Relaxed structures: P63/mmc WSe2(0001) on Fm-3m CaO(100)

6 cells of WSe2(0001) on 5 of CaO(100), with [11-20] along [011]; the film is strained by +2.7% and −1.1% in the plane and −0.1% along its normal. The learned potential PET-MAD placed the film on the substrate, for up to three pairs of terminations. DFT then relaxed up to 6 Å on each side of the interface, with the rest of the substrate held and the rest of the film rigid, and the same atoms of each slab alone.

The interface (40 Ca, 40 O, 48 Se and 24 W atoms), relaxed in r2SCAN+rVV10:
152
Lattice="3.3892 0 0 0 16.9459 0 0 0 57.6" pbc="T T F"
Ca 1.695 1.692 7.294
O 3.389 3.386 7.325
Ca 1.695 5.081 7.294
O 3.389 6.775 7.325
Ca 1.695 8.47 7.294
O 3.389 10.165 7.325
Ca 1.695 11.859 7.294
O 3.389 13.554 7.325
Ca 1.695 15.248 7.294
O 3.389 16.943 7.325
Ca 0.001 -0.001 9.66
O 1.694 1.694 9.67
Ca 0.001 3.388 9.66
O 1.694 5.084 9.67
Ca 0.001 6.777 9.66
O 1.694 8.473 9.67
Ca 0.001 10.166 9.66
O 1.694 11.862 9.67
Ca 0.001 13.556 9.66
O 1.694 15.251 9.67
O 0 0 12.052
Ca 1.695 1.695 12.052
O 0 3.389 12.052
Ca 1.695 5.084 12.052
O 0 6.778 12.052
Ca 1.695 8.473 12.052
O 0 10.168 12.052
Ca 1.695 11.862 12.052
O 0 13.557 12.052
Ca 1.695 15.251 12.052
Ca 0 0 14.448
O 1.695 1.695 14.448
Ca 0 3.389 14.448
O 1.695 5.084 14.448
Ca 0 6.778 14.448
O 1.695 8.473 14.448
Ca 0 10.168 14.448
O 1.695 11.862 14.448
Ca 0 13.557 14.448
O 1.695 15.251 14.448
O 0 0 16.845
Ca 1.695 1.695 16.845
O 0 3.389 16.845
Ca 1.695 5.084 16.845
O 0 6.778 16.845
Ca 1.695 8.473 16.845
O 0 10.168 16.845
Ca 1.695 11.862 16.845
O 0 13.557 16.845
Ca 1.695 15.251 16.845
Ca 0 0 19.241
O 1.695 1.695 19.241
Ca 0 3.389 19.241
O 1.695 5.084 19.241
Ca 0 6.778 19.241
O 1.695 8.473 19.241
Ca 0 10.168 19.241
O 1.695 11.862 19.241
Ca 0 13.557 19.241
O 1.695 15.251 19.241
Ca 1.698 1.695 21.632
O 0.002 3.391 21.638
Ca 1.696 5.085 21.632
O 0.002 6.779 21.638
Ca 1.697 8.473 21.629
O 0.003 10.168 21.63
Ca 1.697 11.862 21.629
O 0.002 13.557 21.64
Ca 1.696 15.25 21.634
O 0.002 16.944 21.641
O 1.712 1.696 23.956
Ca 0.003 3.395 24
O 1.689 5.088 23.961
Ca 0.004 6.782 24.003
O 1.702 8.476 23.956
Ca 0.006 10.166 23.989
O 1.704 11.857 23.956
Ca 0.004 13.553 24.006
O 1.688 15.247 23.966
Ca 0.004 16.943 24.003
Se 1.168 1.582 27.226
Se 2.873 4.386 27.203
Se 1.173 7.207 27.169
Se 2.868 10.057 27.168
Se 1.171 12.902 27.181
Se 2.874 15.728 27.215
W 2.868 8.154 28.818
W 1.174 10.99 28.82
W 2.865 2.505 28.886
W 1.177 5.327 28.851
W 2.867 13.815 28.851
W 1.177 16.635 28.885
Se 1.171 1.583 30.546
Se 2.871 4.419 30.519
Se 1.173 7.242 30.484
Se 2.869 10.055 30.472
Se 1.172 12.87 30.497
Se 2.872 15.694 30.531
Se 2.87 2.482 33.752
Se 1.175 5.306 33.752
Se 2.87 8.131 33.752
Se 1.175 10.955 33.752
Se 2.87 13.779 33.752
Se 1.175 16.604 33.752
W 1.176 1.556 35.411
W 2.87 4.38 35.411
W 1.176 7.205 35.411
W 2.87 10.029 35.411
W 1.176 12.853 35.411
W 2.87 15.678 35.411
Se 2.869 2.484 37.069
Se 1.174 5.308 37.069
Se 2.869 8.132 37.069
Se 1.174 10.957 37.069
Se 2.869 13.781 37.069
Se 1.174 16.605 37.069
Se 1.179 1.548 40.29
Se 2.873 4.372 40.29
Se 1.179 7.197 40.29
Se 2.873 10.021 40.29
Se 1.179 12.845 40.29
Se 2.873 15.669 40.29
W 2.873 2.474 41.947
W 1.178 5.299 41.947
W 2.873 8.123 41.947
W 1.178 10.947 41.947
W 2.873 13.772 41.947
W 1.178 16.596 41.947
Se 1.179 1.546 43.604
Se 2.874 4.371 43.604
Se 1.179 7.195 43.604
Se 2.874 10.02 43.604
Se 1.179 12.844 43.604
Se 2.874 15.668 43.604
Se 2.877 2.467 46.927
Se 1.183 5.292 46.927
Se 2.877 8.116 46.927
Se 1.183 10.94 46.927
Se 2.877 13.765 46.927
Se 1.183 16.589 46.927
W 1.183 1.542 48.579
W 2.877 4.366 48.579
W 1.183 7.19 48.579
W 2.877 10.015 48.579
W 1.183 12.839 48.579
W 2.877 15.663 48.579
Se 2.878 2.47 50.234
Se 1.184 5.295 50.234
Se 2.878 8.119 50.234
Se 1.184 10.944 50.234
Se 2.878 13.768 50.234
Se 1.184 16.592 50.234

The strained slab of P63/mmc WSe2(0001) alone (48 Se and 24 W atoms), relaxed in r2SCAN+rVV10:
72
Lattice="3.3892 0 0 0 16.9459 0 0 0 38.4" pbc="T T F"
Se 1.18 1.581 7.665
Se 2.875 4.407 7.665
Se 1.18 7.23 7.665
Se 2.875 10.055 7.665
Se 1.18 12.878 7.665
Se 2.875 15.704 7.665
W 2.875 2.509 9.32
W 1.18 5.333 9.32
W 2.875 8.157 9.319
W 1.18 10.982 9.32
W 2.875 13.806 9.32
W 1.18 16.63 9.32
Se 1.18 1.582 10.976
Se 2.875 4.405 10.976
Se 1.18 7.231 10.976
Se 2.875 10.054 10.977
Se 1.18 12.879 10.976
Se 2.875 15.703 10.976
Se 2.86 2.481 14.275
Se 1.166 5.305 14.275
Se 2.86 8.13 14.275
Se 1.166 10.954 14.275
Se 2.86 13.778 14.275
Se 1.166 16.603 14.275
W 1.166 1.555 15.934
W 2.861 4.379 15.934
W 1.166 7.204 15.934
W 2.861 10.028 15.934
W 1.166 12.852 15.934
W 2.861 15.676 15.934
Se 2.859 2.483 17.592
Se 1.165 5.307 17.592
Se 2.859 8.131 17.592
Se 1.165 10.956 17.592
Se 2.859 13.78 17.592
Se 1.165 16.604 17.592
Se 1.169 1.547 20.812
Se 2.864 4.371 20.812
Se 1.169 7.196 20.812
Se 2.864 10.02 20.812
Se 1.169 12.844 20.812
Se 2.864 15.668 20.812
W 2.864 2.473 22.47
W 1.169 5.298 22.47
W 2.864 8.122 22.47
W 1.169 10.946 22.47
W 2.864 13.771 22.47
W 1.169 16.595 22.47
Se 1.17 1.545 24.127
Se 2.864 4.37 24.127
Se 1.17 7.194 24.127
Se 2.864 10.018 24.127
Se 1.17 12.843 24.127
Se 2.864 15.667 24.127
Se 2.868 2.466 27.45
Se 1.173 5.291 27.45
Se 2.868 8.115 27.45
Se 1.173 10.939 27.45
Se 2.868 13.764 27.45
Se 1.173 16.588 27.45
W 1.173 1.541 29.102
W 2.868 4.365 29.102
W 1.173 7.189 29.102
W 2.868 10.014 29.102
W 1.173 12.838 29.102
W 2.868 15.662 29.102
Se 2.869 2.469 30.757
Se 1.174 5.294 30.757
Se 2.869 8.118 30.757
Se 1.174 10.942 30.757
Se 2.869 13.767 30.757
Se 1.174 16.591 30.757
